Relaxed surfaces of Zn2TiO4 (R-3)

Miller indices refer to the conventional cell with roughly a = 14.4 Å, c = 9.6 Å. A slab's termination, or an adsorbate's site, needn't be the most stable one. Unless it was free, the lattice is the bulk crystal's, which may come from another functional.

A (21-31) slab (120 O, 30 Ti and 60 Zn atoms), relaxed in r2SCAN+rVV10 with the first 84 atoms held:
210
Lattice="8.8958 0 0 -0.7541 15.2585 0 0 0 35.519" pbc="T T F"
Ti 1.372 3.547 13.575
O 8.144 10.517 13.589
O 2.355 9.801 13.721
O 5.358 15.252 13.791
O 2.942 4.395 13.88
Ti 5.53 1.705 14.013
Ti 2.106 8.029 14.068
Zn 7.167 4.573 14.394
O 6.28 8.158 14.533
Zn 3.764 10.929 14.492
O 3.132 12.766 14.614
O 6.885 2.684 14.734
O 1.095 2.235 14.807
Zn 7.953 9.077 14.884
Zn 2.492 0.906 15.01
O 0.541 7.83 14.979
O 3.446 7.298 15.061
O 6.561 12.491 15.124
O 4.206 1.78 15.245
Zn 5.932 14.303 15.381
Zn 3.298 5.414 15.491
Zn 8.311 1.929 15.802
Zn 4.924 8.297 15.912
O 7.404 5.562 16.048
O 8.163 0.044 16.231
O 4.295 10.11 16.168
Zn 0.222 6.436 16.283
O 1.419 14.771 16.314
Zn 2.902 13.524 16.409
O 1.619 5.107 16.485
O 4.725 4.658 16.559
O 7.724 9.835 16.679
Zn 7.092 11.672 16.801
O 4.576 14.443 16.759
Zn 4.443 2.769 16.899
Ti -0.146 14.572 17.225
Ti 6.08 5.638 17.28
O 8.667 2.947 17.413
O 5.498 7.349 17.502
O -0.396 12.8 17.571
Ti 1.341 3.795 17.718
O 2.712 12.084 17.703
O 2.716 2.601 17.816
Ti 4.086 10.889 17.801
O 5.823 1.885 17.948
O -0.07 7.336 18.017
O 5.656 11.738 18.106
Ti 8.244 9.047 18.239
Ti 5.574 0.113 18.294
Zn 0.985 11.916 18.62
Zn 7.232 3.013 18.718
O 0.852 0.242 18.76
O 6.6 4.85 18.84
O 3.808 9.578 19.034
O 0.703 10.027 18.96
Zn 2.526 1.161 19.11
Zn 5.205 8.249 19.236
O 3.255 15.173 19.205
O 6.16 14.641 19.288
O 1.133 4.575 19.351
O 6.92 9.123 19.471
Zn 0.504 6.387 19.607
Zn 6.012 12.756 19.717
Zn 2.129 9.271 20.028
Zn 8.392 0.381 20.138
O 1.222 12.904 20.274
O 7.763 2.194 20.395
O 4.887 6.854 20.54
O 1.981 7.386 20.458
Zn 2.936 13.778 20.509
Zn 6.37 5.608 20.635
O 4.333 12.449 20.712
O 7.438 12 20.785
O 2.296 1.919 20.905
Zn 1.664 3.755 21.027
O 8.044 6.527 20.986
Zn 7.157 10.111 21.125
Ti 3.322 6.656 21.451
Ti -0.102 12.98 21.506
O 2.485 10.289 21.639
O -0.684 14.691 21.728
O 3.072 4.883 21.798
O 6.18 4.167 21.93
Ti 4.055 11.138 21.944
O 1.186 6.759 7.458
O 2.069 0.558 7.6
O 4.927 0.042 7.818
O 7.263 10.698 7.768
O 7.79 5.077 7.893
Zn 2.901 6.735 8.042
Zn -0.355 9.366 7.985
Zn 1.563 2.19 8.148
O 4.401 5.691 8.17
O 1.357 10.25 8.311
Zn 5.64 14.331 8.31
O 7.382 14.986 8.398
Ti -0.062 6.287 8.646
Ti 2.614 15.131 8.614
Zn 0.999 12.098 8.709
Zn 7.258 3.584 8.772
O 2.457 3.664 8.857
O 2.36 13.315 9.023
O 8.042 7.912 9.06
O 5.423 12.643 9.172
O -0.102 2.46 9.298
Ti 4.124 4.36 9.263
Ti 6.82 11.453 9.3
O 5.553 3.172 9.401
O 2.813 7.913 9.625
Ti 8.344 0.671 9.836
O -0.53 12.33 9.759
Ti 2.105 9.555 9.858
Zn 3.743 12.519 10.135
O 3.512 0.877 10.185
O 0.492 5.548 10.297
Zn 1.188 3.792 10.37
O 3.399 10.641 10.523
Zn 5.197 1.683 10.621
O 6.527 10.175 10.597
O 6.742 0.518 10.736
Zn 7.854 8.789 10.807
O 3.816 5.083 10.924
O -0.01 15.219 10.898
O 0.751 9.577 11.062
Zn 3.276 6.913 11.215
Zn -0.19 13.363 11.354
Zn 4.855 9.858 11.56
Zn 2.263 0.951 11.652
O 3.936 13.516 11.79
O 1.597 2.771 11.93
O 4.712 7.977 12.029
Zn 0.21 6.192 12.126
O 7.604 7.403 12.119
Zn 5.65 14.389 12.053
O 1.27 12.555 12.337
O 7.027 13.06 12.304
O 4.999 2.452 12.435
O 1.886 7.071 12.549
Zn 4.387 4.286 12.591
Zn 0.967 10.666 12.667
Ti 6.036 7.213 13.014
Ti 2.622 13.553 13.046
O 5.186 10.871 13.184
O 2.792 0.009 13.268
O -0.009 4.733 13.431
O 5.772 5.435 13.356
Ti 6.761 11.709 13.493
Ti 7.563 2.975 22.026
O 5.437 9.952 22.088
O -0.344 9.25 22.163
O 0.242 3.814 22.335
O 2.635 14.676 22.251
Ti 2.806 1.132 22.473
Ti 8.288 7.472 22.505
Zn 4.461 4.018 22.852
Zn 1.041 10.399 22.928
O 3.542 7.614 22.97
O 0.429 12.233 23.084
O 7.297 1.625 23.215
O 4.158 2.13 23.182
O 6.72 7.281 23.4
Zn 5.218 8.493 23.393
Zn 8.674 0.296 23.466
O 0.716 6.708 23.49
O 3.831 11.914 23.589
O 1.492 1.169 23.729
Zn 3.164 13.734 23.867
Zn 0.573 4.827 23.959
Zn 5.618 1.321 24.165
Zn 2.152 7.771 24.304
O 4.677 5.108 24.457
O 1.611 9.601 24.595
O 4.683 14.724 24.621
Zn 6.47 5.896 24.712
O 7.582 14.166 24.783
O 7.797 4.51 24.922
Zn 0.231 13.002 24.898
O 2.029 4.044 24.996
Zn 4.24 10.893 25.149
O 4.936 9.137 25.222
O 1.916 13.807 25.334
Zn 1.685 2.165 25.384
Ti 3.322 5.13 25.661
Ti 5.98 14.014 25.683
O 5.958 2.355 25.76
O 2.615 6.772 25.894
O -0.125 11.513 26.118
Ti 7.504 3.232 26.219
O 5.53 12.225 26.221
O 0.005 2.042 26.347
Ti 1.304 10.325 26.256
O 3.068 1.37 26.496
O 6.282 6.773 26.459
O 2.971 11.021 26.662
Zn 7.066 11.101 26.747
Zn 4.429 2.586 26.81
Ti 5.49 8.398 26.873
Ti 2.06 14.812 26.905
O 6.188 14.957 27.121
Zn 8.683 0.354 27.209
O 4.071 4.435 27.208
O 1.027 8.994 27.349
Zn 3.865 12.495 27.371
Zn 5.783 5.319 27.534
Zn 2.527 7.95 27.477
O 6.534 9.608 27.626
O 0.501 14.643 27.701
O 7.061 3.987 27.751
O 3.359 14.127 27.919
O 4.242 7.926 28.061

A (10-10) slab (120 O, 30 Ti and 60 Zn atoms), relaxed in r2SCAN+rVV10 with the first 84 atoms held:
210
Lattice="9.6205 0 0 0 14.3721 0 0 0 35.5752" pbc="T T F"
Zn 4.008 12.643 13.926
Zn 7.215 12.652 13.935
Ti 0.801 12.665 13.965
O 0.801 0.1 14.189
O 4.092 0.224 14.207
O 7.133 0.221 14.213
Zn 2.406 1.18 14.243
Ti 5.612 1.226 14.243
Zn 8.819 1.193 14.239
O 0.885 9.363 14.198
O 3.927 9.369 14.198
O 7.214 9.409 14.314
O 7.214 4.863 14.487
O 0.885 4.785 14.586
O 3.927 4.782 14.58
Ti 2.406 4.253 15.435
Zn 5.612 4.273 15.409
Zn 8.819 4.276 15.396
O 0.803 11.996 15.648
O 5.611 2.348 15.664
O 2.404 2.462 15.697
O 7.217 11.91 15.729
O 8.817 2.376 15.779
O 4.01 12.024 15.763
Zn 0.801 10.096 16.03
Zn 4.008 10.099 16.017
Ti 7.215 10.119 15.991
O 5.694 9.59 16.846
O 8.735 9.587 16.841
O 2.406 9.51 16.939
O 2.406 4.963 17.113
O 5.694 5.003 17.229
O 8.735 5.009 17.229
Ti 4.008 13.146 17.183
Zn 0.802 13.179 17.187
Zn 7.215 13.192 17.183
O 5.529 14.148 17.219
O 2.487 14.151 17.213
O 8.82 14.272 17.237
Zn 2.405 1.72 17.491
Zn 5.613 1.73 17.5
Ti 8.819 1.707 17.461
Zn 0.801 5.456 18.075
Zn 4.008 5.466 18.084
Ti 7.215 5.479 18.114
O 0.72 2.183 18.346
O 7.299 2.177 18.347
O 7.214 7.286 18.338
O 0.885 7.41 18.356
O 3.927 7.407 18.362
Ti 2.406 8.412 18.392
Zn 5.612 8.379 18.388
Zn 8.819 8.366 18.392
O 4.007 2.223 18.463
O 4.007 12.049 18.636
O 0.72 11.968 18.729
O 7.299 11.971 18.735
Zn 5.613 11.462 19.545
Ti 8.819 11.439 19.584
Zn 2.405 11.459 19.558
O 7.217 4.81 19.797
O 2.404 9.535 19.812
O 8.817 9.648 19.846
O 4.01 4.724 19.878
O 0.803 4.838 19.912
O 5.611 9.562 19.927
Ti 4.008 2.933 20.14
Zn 0.802 2.913 20.166
Zn 7.215 2.91 20.179
O 2.487 2.404 20.995
O 5.529 2.401 20.989
O 8.82 2.323 21.088
Ti 0.801 5.96 21.332
Zn 4.008 6.006 21.332
Zn 7.215 5.993 21.336
O 8.82 12.149 21.261
O 2.322 6.962 21.368
O 8.901 6.965 21.362
O 5.613 7.086 21.386
O 2.487 12.189 21.378
O 5.529 12.195 21.377
Zn 2.406 8.916 21.649
Ti 5.612 8.893 21.61
Zn 8.819 8.906 21.64
O 3.75 12.136 7.458
O 0.456 12.474 7.566
O 6.458 12.816 7.91
Zn 4.663 13.721 7.907
O 5.613 1.075 8.081
Zn 0.689 10.758 8.309
Zn 7.402 14.32 8.294
Zn 7.084 11.141 8.546
Ti 3.896 10.883 8.633
O 9.085 0.593 8.721
O 2.332 9.89 8.713
O 5.478 9.947 8.697
O 8.638 9.874 8.671
O 2.478 14.32 8.743
Ti 0.793 13.596 8.847
O 5.538 4.438 9.032
O 8.839 4.405 9.018
O 2.52 4.938 9.072
Ti 5.616 2.506 9.234
Zn 8.954 2.513 9.297
Zn 2.547 1.522 9.716
Zn 7.302 5.32 9.671
Zn 0.742 5.381 9.654
Ti 4.023 5.424 9.764
O 4.014 7.291 9.813
O 0.63 7.439 9.779
O 7.288 7.361 9.812
Zn 5.611 8.382 9.925
Ti 8.751 8.474 9.909
Zn 2.363 8.339 9.992
O 7.126 2.261 10.155
O 4.181 2.231 10.289
O 4.035 11.764 10.343
O 0.756 12.31 10.291
O 0.97 2.28 10.386
O 7.127 11.807 10.505
Zn 2.277 11.497 11.225
Zn 8.87 11.465 11.247
Ti 5.604 11.327 11.314
O 8.853 9.488 11.428
O 4.01 4.937 11.522
O 5.626 9.54 11.544
O 0.804 4.84 11.604
O 7.154 4.924 11.608
O 2.356 9.562 11.575
Zn 7.26 3.024 11.975
Ti 0.859 3.096 12.01
Zn 4.061 3.117 12.087
O 8.926 2.508 12.792
O 5.658 2.399 12.863
O 2.387 2.555 12.851
O 5.6 12.108 12.961
Ti 7.203 5.994 13.059
Zn 0.781 6.076 13.077
Zn 3.992 6.058 13.082
O 8.718 7.003 13.108
O 2.393 7.129 13.107
O 2.323 12.196 13.059
O 8.905 12.163 13.084
O 5.68 6.978 13.157
Ti 2.4 8.934 13.285
Zn 8.815 8.955 13.298
Zn 5.61 8.899 13.37
Zn 0.804 12.659 22.205
Ti 4.013 12.624 22.29
Zn 7.219 12.603 22.277
O 0.733 0.208 22.419
O 4.021 0.057 22.468
O 7.316 0.183 22.467
Zn 2.422 1.128 22.493
Zn 5.632 1.11 22.499
Ti 8.831 1.192 22.517
O 4.091 9.363 22.516
O 7.129 9.395 22.491
O 0.813 9.45 22.614
O 4.027 4.631 22.724
O 0.755 4.787 22.712
O 7.108 4.678 22.783
Zn 2.353 4.069 23.488
Ti 5.555 4.09 23.566
Zn 8.774 4.162 23.6
O 5.61 2.346 23.971
O 8.88 2.262 23.967
O 0.787 12.018 24.031
O 4.057 11.996 24
O 2.403 2.249 24.053
O 7.181 12.07 24.147
Zn 7.164 10.093 24.328
Ti 0.81 10.231 24.261
Zn 4.137 10.062 24.35
O 8.907 9.751 25.07
O 5.444 4.906 25.189
O 2.378 9.794 25.232
O 2.233 4.955 25.286
O 5.657 9.248 25.284
O 8.909 4.925 25.42
Zn 4.051 13.219 25.583
Ti 7.283 13.084 25.666
Zn 0.802 13.176 25.65
Ti 2.391 1.762 25.811
O 5.784 14.12 25.796
O 8.747 14.197 25.763
O 2.4 14.267 25.762
Zn 5.672 1.805 25.921
Zn 8.732 1.866 25.904
Zn 3.866 5.664 25.859
Ti 0.798 4.68 26.341
Zn 7.08 4.673 26.278
O 3.894 2.248 26.503
O 0.876 2.748 26.543
O 7.195 2.781 26.557
Ti 5.621 7.962 26.728
O 3.936 7.238 26.832
O 6.95 6.593 26.854
Ti 2.518 10.675 26.942
O 0.936 11.611 26.879
O 4.081 11.668 26.862
O 7.396 11.684 26.904
Zn 8.95 10.418 27.029
Zn 8.632 7.238 27.281
Zn 5.725 10.801 27.266
O 0.801 6.111 27.494
Zn 1.75 7.837 27.668
O 9.576 8.742 27.665
O 5.957 9.084 28.009
O 2.664 9.422 28.117
